Relaxed crystal structures

SrSm2S2F4 (I4/mmm), relaxed in r2SCAN:
{"group": "I4/mmm", "cell": {"a": 3.929, "c": 19.592}, "sites": [["Sr", "2a", 0, 0, 0], ["Sm", "4e", 0, 0, 0.3442], ["S", "4e", 0, 0, 0.1985], ["F", "8g", 0, 0.5, 0.0754]]}

SmF3 (Pnma), relaxed in r2SCAN:
{"group": "Pnma", "cell": {"a": 6.638, "b": 7.023, "c": 4.385}, "sites": [["Sm", "4c", 0.3682, 0.25, 0.0657], ["F", "4c", 0.5188, 0.25, 0.5758], ["F", "8d", 0.1652, 0.0648, 0.3923]]}

SmF3 (P-3c1), relaxed in r2SCAN:
{"group": "P-3c1", "cell": {"a": 6.904, "c": 7.11}, "sites": [["Sm", "6f", 0.6555, 0, 0.25], ["F", "12g", 0.3722, 0.0631, 0.0804], ["F", "4d", "1/3", "2/3", 0.1808], ["F", "2a", 0, 0, 0.25]]}

SmSF (Amm2), relaxed in r2SCAN:
{"group": "Amm2", "cell": {"a": 3.893, "b": 3.873, "c": 34.632}, "sites": [["Sm", "2a", 0, 0, 0], ["Sm", "2b", 0.5, 0, 0.5898], ["Sm", "2a", 0, 0, 0.1979], ["Sm", "2b", 0.5, 0, 0.7882], ["Sm", "2a", 0, 0, 0.396], ["S", "2b", 0.5, 0, 0.471], ["S", "2a", 0, 0, 0.1137], ["S", "2b", 0.5, 0, 0.6723], ["S", "2a", 0, 0, 0.3119], ["S", "2b", 0.5, 0, 0.8708], ["F", "2b", 0.5, 0, 0.0439], ["F", "2a", 0, 0, 0.5434], ["F", "2b", 0.5, 0, 0.2421], ["F", "2a", 0, 0, 0.7419], ["F", "2a", 0, 0, 0.9349]]}

SrSm2S2F4 (P-4m2), relaxed in r2SCAN:
{"group": "P-4m2", "cell": {"a": 3.96, "c": 10.036}, "sites": [["Sr", "1a", 0, 0, 0], ["Sm", "2g", 0, 0.5, 0.3485], ["S", "2g", 0, 0.5, 0.7425], ["F", "2g", 0, 0.5, 0.1219], ["F", "1c", 0.5, 0.5, 0.5], ["F", "1d", 0, 0, 0.5]]}

SrSm2S2F4 (P4/nmm), relaxed in r2SCAN:
{"group": "P4/nmm", "origin": 2, "cell": {"a": 4.069, "c": 19.252}, "sites": [["Sr", "2c", 0.25, 0.25, 0.0812], ["Sm", "2c", 0.25, 0.25, 0.7553], ["Sm", "2c", 0.25, 0.25, 0.4073], ["S", "2c", 0.25, 0.25, 0.9255], ["S", "2c", 0.25, 0.25, 0.5523], ["F", "4f", 0.75, 0.25, 0.1982], ["F", "4f", 0.75, 0.25, 0.3278]]}

Sr2Sm8S9F10 (I-4m2), relaxed in r2SCAN:
{"group": "I-4m2", "cell": {"a": 3.925, "c": 68.43}, "sites": [["Sr", "2a", 0, 0, 0], ["Sr", "2c", 0, 0.5, 0.25], ["Sm", "4f", 0, 0.5, 0.0515], ["Sm", "4f", 0, 0.5, 0.5965], ["Sm", "4f", 0, 0.5, 0.1506], ["Sm", "4f", 0, 0.5, 0.696], ["S", "4f", 0, 0.5, 0.538], ["S", "4f", 0, 0.5, 0.1088], ["S", "4f", 0, 0.5, 0.6384], ["S", "4f", 0, 0.5, 0.2074], ["S", "2d", 0, 0.5, 0.75], ["F", "4f", 0, 0.5, 0.0181], ["F", "4e", 0, 0, 0.0739], ["F", "4e", 0, 0, 0.574], ["F", "4e", 0, 0, 0.1732], ["F", "4e", 0, 0, 0.6732]]}

Sr2Sm8S9F10 (I4/mmm), relaxed in r2SCAN:
{"group": "I4/mmm", "cell": {"a": 3.878, "c": 67.865}, "sites": [["Sr", "4e", 0, 0, 0.4745], ["Sm", "4e", 0, 0, 0.0704], ["Sm", "4e", 0, 0, 0.3744], ["Sm", "4e", 0, 0, 0.1717], ["Sm", "4e", 0, 0, 0.273], ["S", "2a", 0, 0, 0], ["S", "4e", 0, 0, 0.4169], ["S", "4e", 0, 0, 0.113], ["S", "4e", 0, 0, 0.3156], ["S", "4e", 0, 0, 0.2143], ["F", "8g", 0, 0.5, 0.0472], ["F", "8g", 0, 0.5, 0.1487], ["F", "4d", 0, 0.5, 0.25]]}

SrSm4S5F5 (I4/mmm), relaxed in r2SCAN:
{"group": "I4/mmm", "cell": {"a": 3.904, "c": 70.049}, "sites": [["Sr", "4e", 0, 0, 0.4665], ["Sm", "4e", 0, 0, 0.0771], ["Sm", "4e", 0, 0, 0.3697], ["Sm", "4e", 0, 0, 0.1746], ["Sm", "4e", 0, 0, 0.2722], ["S", "4e", 0, 0, 0.0149], ["S", "4e", 0, 0, 0.4107], ["S", "4e", 0, 0, 0.1181], ["S", "4e", 0, 0, 0.3132], ["S", "4e", 0, 0, 0.2157], ["F", "8g", 0, 0.5, 0.0547], ["F", "8g", 0, 0.5, 0.1524], ["F", "4d", 0, 0.5, 0.25]]}

SrSF (I4/mmm), relaxed in r2SCAN:
{"group": "I4/mmm", "cell": {"a": 4.05, "c": 15.023}, "sites": [["Sr", "4e", 0, 0, 0.3464], ["S", "4e", 0, 0, 0.07], ["F", "4d", 0, 0.5, 0.25]]}

SrSm2S2F4 (C2/m), relaxed in PBEsol:
{"group": "C2/m", "cell": {"a": 20.087, "b": 3.914, "c": 3.88, "beta": 93.9}, "sites": [["Sr", "2a", 0, 0, 0], ["Sm", "4i", 0.3264, 0, 0.776], ["S", "4i", 0.1304, 0, 0.7043], ["F", "4i", 0.2499, 0, 0.2502], ["F", "4i", 0.4405, 0, 0.7986]]}

Sm9S8F11 (Imm2), relaxed in r2SCAN:
{"group": "Imm2", "cell": {"a": 3.893, "b": 62.202, "c": 3.872}, "sites": [["Sm", "2a", 0, 0, 0], ["Sm", "4d", 0, 0.0593, 0.4888], ["Sm", "4d", 0, 0.6095, 0.4871], ["Sm", "4d", 0, 0.1697, 0.4873], ["Sm", "4d", 0, 0.7199, 0.4873], ["S", "4d", 0, 0.5448, 0.4856], ["S", "4d", 0, 0.1233, 0.4871], ["S", "4d", 0, 0.6559, 0.4873], ["S", "4d", 0, 0.2337, 0.4873], ["F", "2b", 0, 0.5, 0.7578], ["F", "4d", 0, 0.0217, 0.509], ["F", "4d", 0, 0.0843, 0.9872], ["F", "4d", 0, 0.5845, 0.9866], ["F", "4d", 0, 0.1947, 0.9873], ["F", "4d", 0, 0.6948, 0.9873]]}
